Relaxed surfaces of CeZnAsN (P4/nmm)

Miller indices refer to the conventional cell with roughly a = 4.0 Å, c = 8.6 Å. A slab's termination, or an adsorbate's site, needn't be the most stable one. Unless it was free, the lattice is the bulk crystal's, which may come from another functional.

A (102) slab (8 As, 8 Ce, 8 N and 8 Zn atoms), relaxed in r2SCAN+rVV10:
32
Lattice="3.982 0 0 0 11.9271 0 0 0 25.9548" pbc="T T F"
N 2.986 8.58 7.906
Zn 2.986 2.63 8.046
As 2.986 0.145 8.138
As 0.995 3.868 8.636
Ce 2.986 6.453 8.63
Ce 0.995 9.364 8.56
Zn 0.995 1.243 9.212
N 0.995 7.285 9.31
Zn 2.986 0.001 10.672
N 2.986 5.961 10.8
As 2.986 9.431 11.181
Ce 2.986 3.782 11.492
Ce 0.995 6.775 11.574
As 0.995 1.172 11.79
N 0.995 4.614 12.241
Zn 0.995 10.614 12.236
N 2.986 3.287 13.713
Zn 2.986 9.214 13.719
As 2.986 6.73 14.164
Ce 2.986 1.126 14.38
Ce 0.995 4.119 14.462
As 0.995 10.397 14.773
N 0.995 1.94 15.155
Zn 0.995 7.9 15.282
N 2.986 0.616 16.644
Zn 2.986 6.659 16.743
Ce 0.995 1.449 17.325
As 2.986 4.033 17.319
Ce 2.986 10.464 17.395
As 0.995 7.756 17.817
Zn 0.995 5.271 17.908
N 0.995 11.248 18.049

A (103) slab (10 As, 10 Ce, 10 N and 10 Zn atoms), relaxed in r2SCAN+rVV10 with the first 13 atoms held:
40
Lattice="3.982 0 0 0 14.884 0 0 0 27.5326" pbc="T T F"
Zn 0.995 0.251 12.541
N 2.986 7.693 12.541
As 0.995 2.788 12.617
Ce 2.986 5.432 12.836
Ce 0.995 8.356 13.433
N 0.995 6.095 13.728
As 2.986 11 13.652
Zn 2.986 13.537 13.728
N 2.986 4.497 14.916
Zn 0.995 11.939 14.916
As 0.995 14.477 14.992
Ce 2.986 2.236 15.212
Ce 0.995 5.16 15.808
N 2.986 14.266 7.954
Ce 2.986 12.127 8.18
Ce 0.995 0.028 8.825
As 2.986 2.594 8.833
N 0.995 12.613 8.972
Zn 2.986 5.025 9.186
As 0.995 6.128 9.962
N 2.986 10.846 10.015
Zn 0.995 3.456 10.148
Ce 2.986 8.555 10.517
Ce 0.995 11.507 11.075
Zn 2.986 1.904 11.308
N 0.995 9.282 11.295
As 2.986 14.21 11.253
As 2.986 7.82 15.977
N 0.995 2.872 16.075
Zn 2.986 10.355 16.202
N 2.986 1.25 17.272
Zn 0.995 8.763 17.403
As 0.995 11.311 17.352
Ce 2.986 13.951 17.636
Ce 0.995 1.953 18.125
N 0.995 14.605 18.411
As 2.986 4.394 18.528
Zn 2.986 7.125 18.46
Zn 0.995 5.536 19.332
As 0.995 7.929 19.753

A (101) slab (6 As, 6 Ce, 6 N and 6 Zn atoms), relaxed in r2SCAN+rVV10:
24
Lattice="3.982 0 0 0 9.7307 0 0 0 25.5727" pbc="T T F"
Ce 2.986 5.615 7.958
N 0.995 6.498 8.185
Zn 2.986 1.926 8.458
As 0.995 3.271 8.679
As 2.986 9.394 9.373
N 2.986 5.975 10.049
Zn 0.995 1.045 10.093
Ce 0.995 7.039 10.423
Ce 2.986 4.159 11.486
Zn 2.986 0.366 11.839
N 0.995 5.218 11.865
As 0.995 1.817 12.549
As 2.986 7.867 13.023
N 2.986 4.466 13.708
Zn 0.995 9.318 13.734
Ce 0.995 5.526 14.087
Ce 2.986 2.645 15.149
N 0.995 3.71 15.524
Zn 2.986 8.64 15.479
As 0.995 0.291 16.2
As 2.986 6.414 16.894
Zn 0.995 7.758 17.115
N 2.986 3.186 17.387
Ce 0.995 4.07 17.615
